Relaxed structures: La2ZrScGe2

Hydrostatic pressure was applied to La2ZrScGe2. The atoms and the lattice relaxed at each pressure.

La2ZrScGe2 (Immm), relaxed in r2SCAN+D3(BJ)-ATM:
{"group": "Immm", "cell": {"a": 4.323, "b": 4.34, "c": 16.237}, "sites": [["Ge", "4i", 0, 0, 0.3814], ["La", "4i", 0, 0, 0.1775], ["Sc", "2b", 0, 0.5, 0.5], ["Zr", "2d", 0, 0.5, 0]]}

La2ZrScGe2 (Immm), relaxed in HSE06:
{"group": "Immm", "cell": {"a": 4.352, "b": 4.376, "c": 16.291}, "sites": [["Ge", "4i", 0, 0, 0.3823], ["La", "4i", 0, 0, 0.1764], ["Sc", "2b", 0, 0.5, 0.5], ["Zr", "2d", 0, 0.5, 0]]}

La2ZrScGe2 (Immm), at 2 GPa, relaxed in r2SCAN:
{"group": "Immm", "cell": {"a": 4.3, "b": 4.318, "c": 16.166}, "sites": [["Ge", "4i", 0, 0, 0.3811], ["La", "4i", 0, 0, 0.1781], ["Sc", "2b", 0, 0.5, 0.5], ["Zr", "2d", 0, 0.5, 0]]}

La2ZrScGe2 (Immm), at 2 GPa, relaxed in PBEsol:
{"group": "Immm", "cell": {"a": 4.207, "b": 4.254, "c": 16.016}, "sites": [["Ge", "4i", 0, 0, 0.3804], ["La", "4i", 0, 0, 0.1793], ["Sc", "2b", 0, 0.5, 0.5], ["Zr", "2d", 0, 0.5, 0]]}

La2ZrScGe2 (Immm), at 2 GPa, relaxed in r2SCAN+D3(BJ)-ATM:
{"group": "Immm", "cell": {"a": 4.278, "b": 4.296, "c": 16.11}, "sites": [["Ge", "4i", 0, 0, 0.381], ["La", "4i", 0, 0, 0.1787], ["Sc", "2b", 0, 0.5, 0.5], ["Zr", "2d", 0, 0.5, 0]]}

La2ZrScGe2 (Immm), at 2 GPa, relaxed in HSE06:
{"group": "Immm", "cell": {"a": 4.307, "b": 4.331, "c": 16.159}, "sites": [["Ge", "4i", 0, 0, 0.3818], ["La", "4i", 0, 0, 0.1775], ["Sc", "2b", 0, 0.5, 0.5], ["Zr", "2d", 0, 0.5, 0]]}

La2ZrScGe2 (Immm), at 4 GPa, relaxed in r2SCAN:
{"group": "Immm", "cell": {"a": 4.256, "b": 4.277, "c": 16.052}, "sites": [["Ge", "4i", 0, 0, 0.3808], ["La", "4i", 0, 0, 0.1792], ["Sc", "2b", 0, 0.5, 0.5], ["Zr", "2d", 0, 0.5, 0]]}

La2ZrScGe2 (Immm), at 4 GPa, relaxed in PBEsol:
{"group": "Immm", "cell": {"a": 4.162, "b": 4.213, "c": 15.918}, "sites": [["Ge", "4i", 0, 0, 0.38], ["La", "4i", 0, 0, 0.1806], ["Sc", "2b", 0, 0.5, 0.5], ["Zr", "2d", 0, 0.5, 0]]}

La2ZrScGe2 (Immm), at 4 GPa, relaxed in r2SCAN+D3(BJ)-ATM:
{"group": "Immm", "cell": {"a": 4.234, "b": 4.256, "c": 16.003}, "sites": [["Ge", "4i", 0, 0, 0.3807], ["La", "4i", 0, 0, 0.1798], ["Sc", "2b", 0, 0.5, 0.5], ["Zr", "2d", 0, 0.5, 0]]}

La2ZrScGe2 (Immm), at 4 GPa, relaxed in HSE06:
{"group": "Immm", "cell": {"a": 4.266, "b": 4.289, "c": 16.044}, "sites": [["Ge", "4i", 0, 0, 0.3814], ["La", "4i", 0, 0, 0.1786], ["Sc", "2b", 0, 0.5, 0.5], ["Zr", "2d", 0, 0.5, 0]]}

La2ZrScGe2 (Immm), at 8 GPa, relaxed in r2SCAN:
{"group": "Immm", "cell": {"a": 4.175, "b": 4.203, "c": 15.873}, "sites": [["Ge", "4i", 0, 0, 0.3803], ["La", "4i", 0, 0, 0.1813], ["Sc", "2b", 0, 0.5, 0.5], ["Zr", "2d", 0, 0.5, 0]]}

La2ZrScGe2 (Immm), at 8 GPa, relaxed in PBEsol:
{"group": "Immm", "cell": {"a": 4.081, "b": 4.134, "c": 15.775}, "sites": [["Ge", "4i", 0, 0, 0.3796], ["La", "4i", 0, 0, 0.183], ["Sc", "2b", 0, 0.5, 0.5], ["Zr", "2d", 0, 0.5, 0]]}

La2ZrScGe2 (Immm), at 8 GPa, relaxed in r2SCAN+D3(BJ)-ATM:
{"group": "Immm", "cell": {"a": 4.153, "b": 4.183, "c": 15.833}, "sites": [["Ge", "4i", 0, 0, 0.3803], ["La", "4i", 0, 0, 0.182], ["Sc", "2b", 0, 0.5, 0.5], ["Zr", "2d", 0, 0.5, 0]]}

La2ZrScGe2 (Immm), at 8 GPa, relaxed in HSE06:
{"group": "Immm", "cell": {"a": 4.198, "b": 4.208, "c": 15.846}, "sites": [["Ge", "4i", 0, 0, 0.3808], ["La", "4i", 0, 0, 0.1804], ["Sc", "2b", 0, 0.5, 0.5], ["Zr", "2d", 0, 0.5, 0]]}
